Relaxed structures from a DFT study of an adlayer of OH on Si-terminated C54-TiSi2(111)

They can include metastable forms and reference structures, such as a clean host or a free molecule. Learned potentials proposed many of the starting structures, and made any amorphous part.

A slab (H15O15Si48Ti24), relaxed in rev-vdW-DF2 with the first 30 atoms held:
102
Lattice="11.8869 0 0 -3.2621 11.4608 0 0 0 22.5" pbc="T T F"
Si 0.07 2.651 6
Si 6.014 2.651 6
Si 2.945 6.471 6
Si 8.889 6.471 6
Si -0.123 10.292 6
Si 5.82 10.292 6
Si 3.042 1.896 6.934
Si 8.986 1.896 6.934
Si -0.026 5.716 6.934
Si 5.917 5.716 6.934
Si 2.849 9.536 6.934
Si 8.792 9.536 6.934
Ti 5.072 0.384 7.256
Ti 11.016 0.384 7.256
Ti 2.004 4.204 7.256
Ti 7.947 4.204 7.256
Ti -1.065 8.024 7.256
Ti 4.879 8.024 7.256
Ti -0.968 3.448 8.19
Ti 4.975 3.448 8.19
Ti 1.907 7.269 8.19
Ti 7.85 7.269 8.19
Ti -1.162 11.089 8.19
Ti 4.782 11.089 8.19
Si 1.062 1.936 8.512
Si 7.005 1.936 8.512
Si 3.937 5.757 8.512
Si 9.88 5.757 8.512
Si 0.868 9.577 8.512
Si 6.812 9.577 8.512
Si 4.004 1.181 9.443
Si 9.977 1.218 9.436
Si 0.945 5.034 9.398
Si -2.163 8.819 9.438
Si 3.815 8.871 9.43
Si 6.881 5.002 9.471
Si 2.914 3.445 9.689
Si 8.868 3.452 9.713
Si -0.173 7.272 9.684
Si 5.802 7.258 9.689
Si 8.671 11.068 9.704
Si 2.722 11.109 9.753
Si 2.841 6.548 10.506
Si -0.217 10.283 10.645
Si 5.766 10.4 10.628
Si 0.074 2.704 10.652
Si 5.927 2.691 10.72
Si 8.739 6.445 10.857
Ti 1.989 1.086 10.973
Ti 7.947 1.215 11.029
Ti -1.048 4.987 10.982
Ti 7.699 8.776 11.008
Ti 4.817 5.019 11.099
Ti 1.84 8.839 11.121
Ti 4.763 8.086 11.807
Ti 1.895 4.187 11.94
Ti -1.197 7.961 11.948
Ti 11 0.413 11.955
Si 3.87 2.689 11.97
Si 10.012 2.734 12.027
Ti 7.83 4.119 12
Si 0.91 6.497 12.043
Ti 4.871 0.282 12.057
Si -2.218 10.237 12.111
Si 3.868 10.395 12.146
Si 6.678 6.505 12.333
Si 3.158 6.342 12.991
Si 0.403 9.45 13.308
Si 6.317 9.555 13.251
Si 7.228 1.7 13.43
Si 10.31 5.44 13.416
O 6.731 3.336 13.657
O 1.113 3.399 13.689
O 0.382 11.111 13.688
O 6.738 11.163 13.68
Si 0.356 1.834 13.81
O -1.747 7.128 13.848
O 8.8 4.838 13.889
H 2.828 0.143 14.02
O 5.762 1.02 13.997
H 9.312 0.278 14.142
O 6.923 6.402 14.058
H 0.56 4.121 14.155
H 8.114 5.558 14.186
H 6.811 3.767 14.528
H 6.958 7.294 14.506
H 5.763 0.295 14.647
H -1.23 7.42 14.625
O 1.649 1.057 14.664
O 3.052 6.586 14.677
O 8.252 1.374 14.762
O -0.601 4.986 14.753
H 1.465 8.039 14.768
O 0.894 8.837 14.794
O 6.733 8.883 14.776
H 9.012 1.984 14.89
O 11.162 2.155 15.134
H 3.86 6.963 15.072
H 2.16 1.704 15.19
H -0.97 4.204 15.22
H 7.283 9.466 15.329
H -0.413 1.79 15.981

A slab (H15O15Si48Ti24), relaxed in rev-vdW-DF2 with the first 30 atoms held:
102
Lattice="11.8869 0 0 -3.2621 11.4608 0 0 0 22.5" pbc="T T F"
Si 0.07 2.651 6
Si 6.014 2.651 6
Si 2.945 6.471 6
Si 8.889 6.471 6
Si -0.123 10.292 6
Si 5.82 10.292 6
Si 3.042 1.896 6.934
Si 8.986 1.896 6.934
Si -0.026 5.716 6.934
Si 5.917 5.716 6.934
Si 2.849 9.536 6.934
Si 8.792 9.536 6.934
Ti 5.072 0.384 7.256
Ti 11.016 0.384 7.256
Ti 2.004 4.204 7.256
Ti 7.947 4.204 7.256
Ti -1.065 8.024 7.256
Ti 4.879 8.024 7.256
Ti -0.968 3.448 8.19
Ti 4.975 3.448 8.19
Ti 1.907 7.269 8.19
Ti 7.85 7.269 8.19
Ti -1.162 11.089 8.19
Ti 4.782 11.089 8.19
Si 1.062 1.936 8.512
Si 7.005 1.936 8.512
Si 3.937 5.757 8.512
Si 9.88 5.757 8.512
Si 0.868 9.577 8.512
Si 6.812 9.577 8.512
Si 3.993 1.188 9.433
Si 9.977 1.211 9.435
Si 0.945 4.99 9.403
Si -2.178 8.841 9.432
Si 3.824 8.87 9.419
Si 6.909 5.002 9.457
Si -0.229 7.296 9.611
Si 8.859 3.428 9.69
Si 2.926 3.458 9.728
Si 5.792 7.248 9.669
Si 2.719 11.113 9.742
Si 8.668 11.08 9.7
Si -0.227 10.297 10.649
Si 5.755 10.395 10.633
Si 5.929 2.648 10.71
Si 0.1 2.699 10.68
Si 2.952 6.553 10.659
Si 8.739 6.445 10.78
Ti -1.091 4.934 10.936
Ti 1.998 1.101 10.98
Ti 7.947 1.205 11.023
Ti 4.892 4.948 11.032
Ti 1.825 8.836 11.043
Ti 7.688 8.775 11
Si 0.785 6.49 11.702
Ti 4.813 8.112 11.822
Ti 10.982 0.39 11.941
Ti -1.228 7.971 11.9
Si 3.888 2.704 12
Si 10.008 2.691 12.008
Ti 7.832 4.106 11.971
Ti 1.897 4.199 12.034
Ti 4.866 0.285 12.051
Si -2.229 10.248 12.109
Si 3.825 10.396 12.133
Si 6.77 6.516 12.3
Si 3.77 6.245 12.984
Si 0.4 9.371 13.265
Si 7.218 1.768 13.416
Si 10.316 5.446 13.352
Si 6.109 9.569 13.367
H 5.781 3.565 13.637
O 1.025 3.278 13.687
O 6.749 3.415 13.73
O -1.948 7.098 13.736
O 6.695 11.136 13.674
Si 0.343 1.699 13.824
O 0.482 11.005 13.762
O 8.902 4.671 13.918
O 2.476 5.557 13.887
H 8.957 7.207 13.87
H 2.908 0.052 14.037
O 5.728 1.113 13.96
O 7.271 6.609 13.981
H 9.333 0.323 14.142
H 0.48 3.982 14.183
H 8.213 5.263 14.333
H 1.86 6.197 14.309
H 6.849 7.34 14.504
H 5.736 0.413 14.636
O 1.738 0.993 14.601
O -0.449 5.144 14.618
O 1.047 8.563 14.6
O 8.241 1.386 14.73
O 6.374 8.925 14.927
H 2.264 1.706 15.014
H 8.92 2.056 14.956
O 11.2 1.916 15.172
H 1.28 9.118 15.365
H -0.862 5.031 15.492
H 6.906 9.493 15.513
H -0.287 1.657 16.019

A slab (H15O15Si48Ti24), relaxed in rev-vdW-DF2 with the first 30 atoms held:
102
Lattice="11.8869 0 0 -3.2621 11.4608 0 0 0 22.5" pbc="T T F"
Si 0.07 2.651 6
Si 6.014 2.651 6
Si 2.945 6.471 6
Si 8.889 6.471 6
Si -0.123 10.292 6
Si 5.82 10.292 6
Si 3.042 1.896 6.934
Si 8.986 1.896 6.934
Si -0.026 5.716 6.934
Si 5.917 5.716 6.934
Si 2.849 9.536 6.934
Si 8.792 9.536 6.934
Ti 5.072 0.384 7.256
Ti 11.016 0.384 7.256
Ti 2.004 4.204 7.256
Ti 7.947 4.204 7.256
Ti -1.065 8.024 7.256
Ti 4.879 8.024 7.256
Ti -0.968 3.448 8.19
Ti 4.975 3.448 8.19
Ti 1.907 7.269 8.19
Ti 7.85 7.269 8.19
Ti -1.162 11.089 8.19
Ti 4.782 11.089 8.19
Si 1.062 1.936 8.512
Si 7.005 1.936 8.512
Si 3.937 5.757 8.512
Si 9.88 5.757 8.512
Si 0.868 9.577 8.512
Si 6.812 9.577 8.512
Si 4.002 1.188 9.438
Si 9.977 1.22 9.425
Si 0.945 5.034 9.399
Si -2.166 8.822 9.432
Si 3.809 8.87 9.435
Si 6.881 4.998 9.476
Si 2.915 3.447 9.697
Si 8.864 3.456 9.716
Si -0.178 7.271 9.682
Si 5.806 7.257 9.69
Si 2.718 11.111 9.742
Si 8.669 11.07 9.7
Si 2.842 6.551 10.509
Si -0.217 10.29 10.635
Si 5.781 10.398 10.62
Si 0.075 2.703 10.656
Si 5.933 2.69 10.734
Si 8.741 6.445 10.862
Ti 1.989 1.089 10.966
Ti 7.958 1.21 11.015
Ti -1.047 4.984 10.987
Ti 7.703 8.774 11.012
Ti 4.815 5.02 11.111
Ti 1.832 8.847 11.15
Ti 4.765 8.082 11.8
Ti 10.983 0.41 11.942
Ti -1.203 7.97 11.944
Ti 4.895 0.29 12.042
Si 3.878 2.687 11.984
Si 10.011 2.732 12.024
Ti 7.829 4.114 12.015
Ti 1.897 4.179 11.95
Si 0.903 6.491 12.034
Si -2.211 10.247 12.1
Si 3.898 10.396 12.13
Si 6.679 6.503 12.337
Si 3.135 6.371 13.003
Si 0.377 9.534 13.301
Si 6.287 9.554 13.256
Si 7.332 1.683 13.43
Si -1.547 5.458 13.426
O 1.142 3.341 13.72
O 6.792 3.301 13.745
O 6.772 11.14 13.701
O 0.367 11.207 13.695
Si 0.265 1.856 13.826
O 5.924 0.844 13.911
O 8.819 4.873 13.9
O -1.698 7.15 13.853
H 2.823 0.251 14.002
O 6.941 6.419 14.056
H 9.353 0.267 14.17
H 0.63 4.085 14.192
H 8.138 5.607 14.185
H 6.903 7.3 14.521
H 5.362 1.149 14.649
H 7.133 3.729 14.554
H -1.133 7.459 14.592
O 1.414 0.94 14.746
O 3.007 6.657 14.68
H 1.06 0.035 14.85
O 8.347 1.372 14.768
O -0.569 4.997 14.752
H 1.372 8.121 14.798
O 0.72 8.855 14.802
O 6.565 8.868 14.807
H 9.131 1.957 14.903
O 11.059 2.239 15.133
H 3.809 7.041 15.081
H -0.948 4.207 15.2
H 6.994 9.459 15.449
H -0.435 2.028 16.001

A slab (H18O18Si48Ti24), relaxed in rev-vdW-DF2 with the first 30 atoms held:
108
Lattice="11.8869 0 0 -3.2621 11.4608 0 0 0 22.5" pbc="T T F"
Si 0.07 2.651 6
Si 6.014 2.651 6
Si 2.945 6.471 6
Si 8.889 6.471 6
Si -0.123 10.292 6
Si 5.82 10.292 6
Si 3.042 1.896 6.934
Si 8.986 1.896 6.934
Si -0.026 5.716 6.934
Si 5.917 5.716 6.934
Si 2.849 9.536 6.934
Si 8.792 9.536 6.934
Ti 5.072 0.384 7.256
Ti 11.016 0.384 7.256
Ti 2.004 4.204 7.256
Ti 7.947 4.204 7.256
Ti -1.065 8.024 7.256
Ti 4.879 8.024 7.256
Ti -0.968 3.448 8.19
Ti 4.975 3.448 8.19
Ti 1.907 7.269 8.19
Ti 7.85 7.269 8.19
Ti -1.162 11.089 8.19
Ti 4.782 11.089 8.19
Si 1.062 1.936 8.512
Si 7.005 1.936 8.512
Si 3.937 5.757 8.512
Si 9.88 5.757 8.512
Si 0.868 9.577 8.512
Si 6.812 9.577 8.512
Si 3.985 1.193 9.409
Si 0.953 5.034 9.445
Si 6.934 5.024 9.419
Si -2.142 8.833 9.386
Si 3.818 8.839 9.447
Si 9.974 1.185 9.473
Si 2.843 3.452 9.62
Si 8.895 3.434 9.741
Si -0.162 7.252 9.688
Si 5.771 7.282 9.693
Si 2.732 11.105 9.697
Si 8.673 11.069 9.678
Si -0.261 10.334 10.498
Si -0.031 2.638 10.72
Si 6.015 2.753 10.651
Si 2.805 6.527 10.668
Si 8.79 6.46 10.757
Si 5.682 10.289 10.838
Ti 4.916 5.042 10.915
Ti -1.027 4.987 11.05
Ti 7.764 8.794 10.968
Ti 1.762 8.851 11.026
Ti 2.017 1.117 11.061
Ti 7.936 1.192 11.066
Si 3.913 2.798 11.748
Ti 4.868 0.387 11.861
Ti 10.982 0.356 11.912
Ti 1.803 4.145 11.943
Ti -1.232 7.968 11.886
Ti 7.834 4.152 11.982
Ti 4.665 7.948 11.974
Si -2.164 10.284 12.091
Si 6.782 6.54 12.214
Si 0.956 6.594 12.336
Si 3.621 10.348 12.304
Si 9.931 2.622 12.425
Si 3.62 5.566 12.95
Si 0.155 9.973 12.914
Si 6.875 1.763 13.354
Si 10.241 5.624 13.441
Si 7.185 9.36 13.354
O 2.252 1.09 13.678
Si 0.629 1.591 13.722
O 0.979 3.304 13.677
O 6.641 3.423 13.689
H 5.739 3.812 13.705
O 3.714 7.08 13.748
O -1.814 7.313 13.754
O 5.689 8.701 13.834
O 6.946 11.023 13.795
O 5.313 1.123 13.856
O 8.763 4.95 13.905
O 6.817 6.379 13.957
H 6.04 11.344 13.982
H 2.89 1.711 14.087
O 1.164 7.002 14.065
H 2.788 7.292 14.085
O 3.758 10.242 14.063
O 9.913 2.611 14.211
H 0.334 3.906 14.169
H 9.351 7.839 14.235
H 4.941 9.285 14.211
H 8.016 5.552 14.265
H 0.81 7.893 14.32
H 6.337 7.102 14.417
H 5.362 0.382 14.497
H 4.086 11.066 14.514
H 9.55 3.456 14.566
O 0.438 9.698 14.59
O 7.762 1.218 14.69
H 8.655 1.689 14.684
O -0.659 5.127 14.732
O 8.214 8.916 14.66
H 0.071 5.791 14.841
H -0.322 9.888 15.169
O 0.257 1.256 15.314
H 8.392 9.654 15.272
H 11.227 1.523 15.508

A slab (H18O18Si48Ti24), relaxed in rev-vdW-DF2 with the first 30 atoms held:
108
Lattice="11.8869 0 0 -3.2621 11.4608 0 0 0 22.5" pbc="T T F"
Si 0.07 2.651 6
Si 6.014 2.651 6
Si 2.945 6.471 6
Si 8.889 6.471 6
Si -0.123 10.292 6
Si 5.82 10.292 6
Si 3.042 1.896 6.934
Si 8.986 1.896 6.934
Si -0.026 5.716 6.934
Si 5.917 5.716 6.934
Si 2.849 9.536 6.934
Si 8.792 9.536 6.934
Ti 5.072 0.384 7.256
Ti 11.016 0.384 7.256
Ti 2.004 4.204 7.256
Ti 7.947 4.204 7.256
Ti -1.065 8.024 7.256
Ti 4.879 8.024 7.256
Ti -0.968 3.448 8.19
Ti 4.975 3.448 8.19
Ti 1.907 7.269 8.19
Ti 7.85 7.269 8.19
Ti -1.162 11.089 8.19
Ti 4.782 11.089 8.19
Si 1.062 1.936 8.512
Si 7.005 1.936 8.512
Si 3.937 5.757 8.512
Si 9.88 5.757 8.512
Si 0.868 9.577 8.512
Si 6.812 9.577 8.512
Si 4.006 1.195 9.41
Si 9.962 1.201 9.425
Si 0.975 5.035 9.432
Si 6.932 5.016 9.446
Si -2.175 8.812 9.439
Si 3.787 8.848 9.431
Si 2.899 3.438 9.652
Si 8.873 3.44 9.711
Si -0.15 7.267 9.709
Si 5.782 7.271 9.72
Si 2.738 11.11 9.736
Si 8.643 11.078 9.679
Si 0.041 2.695 10.635
Si -0.201 10.354 10.562
Si 5.969 2.655 10.694
Si 2.815 6.519 10.689
Si 5.772 10.315 10.69
Si 8.734 6.429 10.821
Ti 1.983 1.128 10.91
Ti 4.862 4.947 10.898
Ti 7.966 1.176 11.018
Ti -1.023 4.996 11.016
Ti 7.743 8.749 11.136
Ti 1.764 8.874 11.066
Ti 10.941 0.391 11.946
Si 3.888 2.683 11.878
Ti 1.887 4.122 11.949
Ti -1.201 7.992 11.895
Ti 4.653 8.014 11.917
Ti 4.887 0.329 12.004
Si 9.991 2.718 12.01
Ti 7.805 4.082 12.006
Si -2.151 10.346 11.966
Si 3.799 10.364 12.113
Si 6.596 6.397 12.33
Si 0.965 6.547 12.346
Si 3.872 5.442 13.165
Si 0.225 9.709 13.187
Si 10.232 5.518 13.417
Si 7.262 1.688 13.45
O 7.823 8.815 13.517
Si 6.165 9.378 13.536
O 0.224 11.384 13.564
O 6.771 3.298 13.724
O 1.004 3.35 13.681
O 3.828 7.09 13.743
O 6.679 11.009 13.692
O -1.905 7.203 13.76
H 8.427 9.535 13.812
H 2.649 0.361 13.94
O 5.836 0.866 13.933
Si 0.15 1.838 13.863
O 8.78 4.805 13.874
H 9.07 7.555 13.923
H 5.868 3.636 13.993
H 2.868 7.233 14.005
H 0.441 4.07 14.112
O 6.798 6.33 14.092
O 1.264 6.764 14.086
H 9.292 0.167 14.163
H 8.07 5.381 14.3
O 4.575 4.647 14.509
H 0.961 7.643 14.466
H 5.243 1.278 14.59
H 6.63 7.171 14.58
O 1.344 0.913 14.691
O 8.288 1.308 14.74
O -0.674 5.08 14.754
O 0.575 9.151 14.77
H 9.065 1.892 14.925
H 0.058 5.747 14.852
H 5.181 5.257 14.981
O 10.993 2.242 15.15
H 4.878 8.5 15.134
O 5.784 8.857 15.101
H 10.972 3.197 15.37
H 0.973 9.803 15.373
H 1.487 1.216 15.608

A slab (H18O18Si48Ti24), relaxed in rev-vdW-DF2 with the first 30 atoms held:
108
Lattice="11.8869 0 0 -3.2621 11.4608 0 0 0 22.5" pbc="T T F"
Si 0.07 2.651 6
Si 6.014 2.651 6
Si 2.945 6.471 6
Si 8.889 6.471 6
Si -0.123 10.292 6
Si 5.82 10.292 6
Si 3.042 1.896 6.934
Si 8.986 1.896 6.934
Si -0.026 5.716 6.934
Si 5.917 5.716 6.934
Si 2.849 9.536 6.934
Si 8.792 9.536 6.934
Ti 5.072 0.384 7.256
Ti 11.016 0.384 7.256
Ti 2.004 4.204 7.256
Ti 7.947 4.204 7.256
Ti -1.065 8.024 7.256
Ti 4.879 8.024 7.256
Ti -0.968 3.448 8.19
Ti 4.975 3.448 8.19
Ti 1.907 7.269 8.19
Ti 7.85 7.269 8.19
Ti -1.162 11.089 8.19
Ti 4.782 11.089 8.19
Si 1.062 1.936 8.512
Si 7.005 1.936 8.512
Si 3.937 5.757 8.512
Si 9.88 5.757 8.512
Si 0.868 9.577 8.512
Si 6.812 9.577 8.512
Si 4.044 1.225 9.419
Si 9.956 1.167 9.443
Si 0.944 5.009 9.431
Si 6.91 5.006 9.42
Si -2.135 8.836 9.398
Si 3.826 8.834 9.43
Si 2.891 3.422 9.671
Si 8.866 3.433 9.707
Si -0.181 7.251 9.683
Si 5.783 7.27 9.688
Si 2.724 11.066 9.677
Si 8.66 11.094 9.689
Si -0.198 10.392 10.517
Si 5.887 2.696 10.635
Si 2.798 6.524 10.598
Si -0.07 2.604 10.79
Si 8.784 6.463 10.797
Si 5.667 10.27 10.799
Ti 4.88 5.016 10.921
Ti 2.052 1.201 11.033
Ti 7.914 1.164 10.97
Ti -1.032 4.969 11.033
Ti 1.771 8.813 10.974
Ti 7.777 8.824 10.994
Ti 4.954 0.423 11.853
Ti 1.801 4.106 11.918
Ti 4.667 7.949 11.935
Ti -1.213 8.005 11.899
Ti 10.886 0.262 11.997
Ti 7.779 4.132 11.952
Si -2.074 10.372 12.038
Si 6.755 6.517 12.22
Si 9.79 2.608 12.29
Si 4.017 2.71 12.335
Si 0.891 6.486 12.266
Si 3.599 10.294 12.27
Si 3.492 5.723 12.83
Si 0.275 9.871 12.814
Si 6.696 1.824 13.166
Si 10.235 5.567 13.431
Si 7.108 9.297 13.382
Si 1.413 1.683 13.467
O 6.652 3.492 13.588
O 3.581 7.184 13.7
O 1.167 3.358 13.788
O -1.819 7.25 13.772
O 5.643 8.566 13.844
O 6.648 10.923 13.774
H 5.676 11.033 13.846
O 0.913 11.09 13.801
O -0.043 0.964 13.88
O 8.769 4.879 13.883
H 5.77 3.757 13.951
O 6.84 6.332 13.957
O 1.049 6.927 14.017
H 2.656 7.397 14.021
O 3.827 10.216 13.997
O 9.858 2.479 14.064
O 4.127 3.094 14.094
H 0.384 3.816 14.233
H 9.328 7.749 14.238
H 0.539 7.751 14.178
H 4.92 9.17 14.232
H 3.469 0.2 14.271
H 11.133 1.538 14.304
H 3.578 3.893 14.281
H 8.026 5.471 14.255
H 6.319 7.019 14.427
H 9.613 3.324 14.501
H 3.793 11.091 14.476
O 7.375 1.237 14.615
O -0.686 5.011 14.726
O 8.151 8.902 14.676
O 2.382 1.212 14.786
H 8.27 1.623 14.767
H 3.083 1.905 14.905
H 0.048 5.665 14.85
H 8.439 9.667 15.206

A slab (H18O18Si48Ti24), relaxed in rev-vdW-DF2 with the first 30 atoms held:
108
Lattice="11.8869 0 0 -3.2621 11.4608 0 0 0 22.5" pbc="T T F"
Si 0.07 2.651 6
Si 6.014 2.651 6
Si 2.945 6.471 6
Si 8.889 6.471 6
Si -0.123 10.292 6
Si 5.82 10.292 6
Si 3.042 1.896 6.934
Si 8.986 1.896 6.934
Si -0.026 5.716 6.934
Si 5.917 5.716 6.934
Si 2.849 9.536 6.934
Si 8.792 9.536 6.934
Ti 5.072 0.384 7.256
Ti 11.016 0.384 7.256
Ti 2.004 4.204 7.256
Ti 7.947 4.204 7.256
Ti -1.065 8.024 7.256
Ti 4.879 8.024 7.256
Ti -0.968 3.448 8.19
Ti 4.975 3.448 8.19
Ti 1.907 7.269 8.19
Ti 7.85 7.269 8.19
Ti -1.162 11.089 8.19
Ti 4.782 11.089 8.19
Si 1.062 1.936 8.512
Si 7.005 1.936 8.512
Si 3.937 5.757 8.512
Si 9.88 5.757 8.512
Si 0.868 9.577 8.512
Si 6.812 9.577 8.512
Si 4.003 1.193 9.411
Si 9.964 1.202 9.425
Si 0.978 5.038 9.431
Si 6.928 5.013 9.439
Si -2.186 8.814 9.438
Si 3.784 8.856 9.426
Si 2.902 3.437 9.654
Si 8.875 3.443 9.708
Si -0.16 7.268 9.704
Si 5.775 7.273 9.71
Si 2.732 11.116 9.736
Si 8.647 11.082 9.681
Si 0.055 2.703 10.642
Si -0.214 10.344 10.57
Si 5.969 2.65 10.692
Si 2.824 6.523 10.68
Si 5.774 10.318 10.682
Si 8.748 6.428 10.832
Ti 1.984 1.123 10.916
Ti 4.865 4.943 10.894
Ti 7.968 1.181 11.019
Ti -1.014 5.002 11.022
Ti 1.764 8.878 11.074
Ti 7.736 8.748 11.151
Ti 10.949 0.402 11.946
Si 3.896 2.675 11.883
Ti 1.913 4.134 11.948
Ti -1.215 7.989 11.896
Ti 4.648 8.014 11.918
Ti 4.883 0.322 12.013
Si 10.009 2.727 12.009
Ti 7.817 4.067 11.997
Si -2.159 10.338 11.993
Si 3.796 10.371 12.096
Si 6.631 6.393 12.243
Si 0.991 6.552 12.332
Si 3.884 5.453 13.175
Si 0.189 9.699 13.177
Si 10.302 5.484 13.431
Si 7.267 1.71 13.453
O 7.684 8.81 13.492
Si 6.076 9.475 13.57
O 0.25 11.357 13.608
O 1.055 3.324 13.689
O 6.781 3.322 13.708
O 3.857 7.115 13.732
O 6.665 11.08 13.669
O -1.827 7.189 13.788
O 5.847 0.88 13.926
Si 0.179 1.823 13.865
O 8.837 4.795 13.881
H 8.388 9.366 13.893
H 2.672 0.343 13.97
H 5.899 3.695 14.014
O 6.869 6.385 13.998
H 2.903 7.273 13.997
H 0.512 4.039 14.137
O 1.294 6.78 14.079
H 9.306 0.249 14.165
H 8.105 5.402 14.227
H 7.265 7.263 14.225
O 4.679 4.729 14.512
H 0.959 7.648 14.452
H 5.262 1.262 14.607
H -1.485 7.562 14.623
O 1.357 0.883 14.704
O 8.289 1.354 14.753
O -0.613 5.081 14.792
H 0.162 5.711 14.831
O 0.342 9.079 14.794
H 9.046 1.957 14.941
H 5.289 5.384 14.919
O 5.608 9.186 15.148
O 11.03 2.239 15.155
H 4.91 8.508 15.185
H -0.865 3.194 15.378
H 0.705 9.705 15.447
H 1.485 1.187 15.624

A slab (H21O21Si48Ti24), relaxed in rev-vdW-DF2 with the first 30 atoms held:
114
Lattice="11.8869 0 0 -3.2621 11.4608 0 0 0 22.5" pbc="T T F"
Si 0.07 2.651 6
Si 6.014 2.651 6
Si 2.945 6.471 6
Si 8.889 6.471 6
Si -0.123 10.292 6
Si 5.82 10.292 6
Si 3.042 1.896 6.934
Si 8.986 1.896 6.934
Si -0.026 5.716 6.934
Si 5.917 5.716 6.934
Si 2.849 9.536 6.934
Si 8.792 9.536 6.934
Ti 5.072 0.384 7.256
Ti 11.016 0.384 7.256
Ti 2.004 4.204 7.256
Ti 7.947 4.204 7.256
Ti -1.065 8.024 7.256
Ti 4.879 8.024 7.256
Ti -0.968 3.448 8.19
Ti 4.975 3.448 8.19
Ti 1.907 7.269 8.19
Ti 7.85 7.269 8.19
Ti -1.162 11.089 8.19
Ti 4.782 11.089 8.19
Si 1.062 1.936 8.512
Si 7.005 1.936 8.512
Si 3.937 5.757 8.512
Si 9.88 5.757 8.512
Si 0.868 9.577 8.512
Si 6.812 9.577 8.512
Si 3.981 1.168 9.4
Si 0.916 5.029 9.406
Si 6.894 5.004 9.389
Si 3.784 8.845 9.425
Si -2.111 8.855 9.398
Si 9.979 1.198 9.454
Si 2.814 3.474 9.597
Si 5.7 7.304 9.621
Si -0.15 7.272 9.681
Si 2.692 11.127 9.719
Si 8.661 11.068 9.657
Si 8.89 3.458 9.755
Si -0.204 10.301 10.645
Si -0.036 2.626 10.733
Si 6.075 2.753 10.689
Si 8.949 6.543 10.683
Si 2.818 6.461 10.759
Si 5.7 10.298 10.8
Ti 7.744 8.81 10.933
Ti 2.03 1.131 11.006
Ti 7.967 1.175 11.048
Ti -1.034 4.958 11.035
Ti 4.915 5.031 10.965
Ti 1.796 8.795 10.971
Si 3.952 2.834 11.662
Si 6.82 6.58 11.681
Ti 10.949 0.344 11.886
Ti 1.779 4.117 11.899
Ti -1.149 8.074 11.878
Ti 4.788 0.331 11.978
Ti 7.819 4.215 12.004
Ti 4.67 7.942 11.959
Si -2.236 10.277 12.005
Si 0.853 6.554 12.19
Si 3.686 10.372 12.19
Si 9.919 2.657 12.387
Si 7.084 1.69 13.342
O 2.346 1.081 13.352
Si 10.121 5.659 13.368
Si 7.196 9.344 13.363
Si 4.888 5.478 13.539
Si 0.674 1.501 13.551
O 1.056 3.221 13.666
O 3.909 6.861 13.74
O -1.862 7.312 13.75
O 1.015 10.548 13.706
O 5.446 1.294 13.793
H 2.945 1.746 13.762
O 6.903 3.321 13.768
O 8.557 5.175 13.754
O 1.42 6.287 13.841
H 2.916 6.634 13.783
O 5.71 8.628 13.808
O 6.948 11.002 13.811
Si -0.254 9.405 13.935
O 3.662 10.159 13.989
H 6.055 11.35 14.047
H 0.35 3.764 14.101
H 9.186 7.741 14.134
H 1.883 10.189 14.05
O 9.985 2.57 14.157
H 6.028 3.505 14.199
H 4.963 9.154 14.223
H 7.799 5.575 14.285
H 1.141 7.088 14.416
O 6.2 6.004 14.547
H 4.032 10.924 14.499
H 5.282 0.739 14.579
H 10.188 3.401 14.641
O 4.346 4.22 14.557
O 7.908 1.048 14.7
O -0.9 5.034 14.711
H 6.141 6.98 14.657
O 8.137 8.792 14.668
H 8.724 1.624 14.807
H -0.028 5.486 14.778
H 8.905 9.362 14.947
O 0.601 8.383 15.035
O -1.297 10.021 15.129
H -1.589 10.962 15.104
O 0.53 1.035 15.167
H 11.505 0.759 15.371
H 4.375 4.457 15.505
H 0.219 8.408 15.93
